Relaxed structures: SiCl3

In SiCl3, every Si atom was replaced by Ge or Sn. Each began in the structure of SiCl3, and the atoms and the lattice relaxed within its symmetry.

SiCl3 (R-3), relaxed in LDA (GPAW):
{"group": "R-3", "cell": {"a": 5.985, "c": 19.971}, "sites": [["Cl", "18f", 0.0054, 0.3238, 0.0911], ["Si", "6c", 0, 0, 0.0578]]}

SiCl3 (R-3), relaxed in SCAN+rVV10 (VASP):
{"group": "R-3", "cell": {"a": 6.163, "c": 20.352}, "sites": [["Cl", "18f", 0.0045, 0.6911, 0.0895], ["Si", "6c", 0, 0, 0.0569]]}

SiCl3 (R-3), relaxed in optB88-vdW (CP2K):
{"group": "R-3", "cell": {"a": 6.153, "c": 20.331}, "sites": [["Cl", "18f", 0.0048, 0.6869, 0.0895], ["Si", "6c", 0, 0, 0.057]]}

GeCl3 (R-3), relaxed in HSE06+D3 (VASP):
{"group": "R-3", "cell": {"a": 6.477, "c": 21.765}, "sites": [["Cl", "18f", 0.0056, 0.3112, 0.0889], ["Ge", "6c", 0, 0, 0.056]]}

GeCl3 (R-3), relaxed in rVV10 (our DFT code):
{"group": "R-3", "cell": {"a": 6.24, "c": 20.983}, "sites": [["Cl", "18f", 0.0029, 0.6618, 0.7594], ["Ge", "6c", 0, 0, 0.0589]]}

GeCl3 (R-3), relaxed in r2SCAN+D3(BJ) (our DFT code):
{"group": "R-3", "cell": {"a": 6.303, "c": 21.072}, "sites": [["Cl", "18f", 0.0055, 0.3212, 0.0911], ["Ge", "6c", 0, 0, 0.0575]]}

GeCl3 (R-3), relaxed in LDA (GPAW):
{"group": "R-3", "cell": {"a": 6.048, "c": 20.36}, "sites": [["Cl", "18f", 0.0017, 0.3391, 0.2395], ["Ge", "6c", 0, 0, 0.0592]]}

GeCl3 (R-3), relaxed in SCAN+rVV10 (VASP):
{"group": "R-3", "cell": {"a": 6.214, "c": 20.85}, "sites": [["Cl", "18f", 0.0064, 0.68, 0.0915], ["Ge", "6c", 0, 0, 0.0579]]}

GeCl3 (R-3), relaxed in optB88-vdW (CP2K):
{"group": "R-3", "cell": {"a": 6.258, "c": 20.901}, "sites": [["Cl", "18f", 0.0043, 0.3426, 0.7588], ["Ge", "6c", 0, 0, 0.0587]]}

SnCl3 (R-3), relaxed in HSE06+D3 (VASP):
{"group": "R-3", "cell": {"a": 6.68, "c": 23.218}, "sites": [["Cl", "18f", 0.0046, 0.3256, 0.095], ["Sn", "6c", 0, 0, 0.0604]]}

SnCl3 (R-3), relaxed in rVV10 (our DFT code):
{"group": "R-3", "cell": {"a": 6.42, "c": 22.431}, "sites": [["Cl", "18f", 0.0025, 0.3464, 0.0988], ["Sn", "6c", 0, 0, 0.0636]]}

SnCl3 (R-3), relaxed in r2SCAN+D3(BJ) (our DFT code):
{"group": "R-3", "cell": {"a": 6.485, "c": 22.582}, "sites": [["Cl", "18f", 0.0001, 0.3302, 0.5692], ["Sn", "6c", 0, 0, 0.0622]]}

SnCl3 (R-3), relaxed in LDA (GPAW):
{"group": "R-3", "cell": {"a": 6.21, "c": 21.816}, "sites": [["Cl", "18f", 0.0033, 0.6543, 0.1001], ["Sn", "6c", 0, 0, 0.0636]]}

SnCl3 (R-3), relaxed in SCAN+rVV10 (VASP):
{"group": "R-3", "cell": {"a": 6.388, "c": 22.362}, "sites": [["Cl", "18f", 0.0013, 0.6613, 0.0986], ["Sn", "6c", 0, 0, 0.0626]]}

SnCl3 (R-3), relaxed in optB88-vdW (CP2K):
{"group": "R-3", "cell": {"a": 6.461, "c": 22.341}, "sites": [["Cl", "18f", 0.0036, 0.6583, 0.0981], ["Sn", "6c", 0, 0, 0.0633]]}

GeCl3 (R-3), held on the lattice of SiCl3, relaxed in HSE06+D3 (VASP):
{"group": "R-3", "cell": {"a": 6.399, "c": 21.255}, "sites": [["Cl", "18f", 0.0061, 0.3156, 0.0903], ["Ge", "6c", 0, 0, 0.0571]]}

GeCl3 (R-3), held on the lattice of SiCl3, relaxed in rVV10 (our DFT code):
{"group": "R-3", "cell": {"a": 6.156, "c": 20.485}, "sites": [["Cl", "18f", 0.0019, 0.6644, 0.2399], ["Ge", "6c", 0, 0, 0.0598]]}

GeCl3 (R-3), held on the lattice of SiCl3, relaxed in r2SCAN+D3(BJ) (our DFT code):
{"group": "R-3", "cell": {"a": 6.222, "c": 20.605}, "sites": [["Cl", "18f", 0.005, 0.3256, 0.0922], ["Ge", "6c", 0, 0, 0.0585]]}

GeCl3 (R-3), held on the lattice of SiCl3, relaxed in LDA (GPAW):
{"group": "R-3", "cell": {"a": 5.984, "c": 19.974}, "sites": [["Cl", "18f", 0.0007, 0.3285, 0.4278], ["Ge", "6c", 0, 0, 0.06]]}

GeCl3 (R-3), held on the lattice of SiCl3, relaxed in SCAN+rVV10 (VASP):
{"group": "R-3", "cell": {"a": 6.165, "c": 20.354}, "sites": [["Cl", "18f", 0.0046, 0.3287, 0.0927], ["Ge", "6c", 0, 0, 0.059]]}

GeCl3 (R-3), held on the lattice of SiCl3, relaxed in optB88-vdW (CP2K):
{"group": "R-3", "cell": {"a": 6.153, "c": 20.333}, "sites": [["Cl", "18f", 0.0015, 0.664, 0.2402], ["Ge", "6c", 0, 0, 0.0598]]}
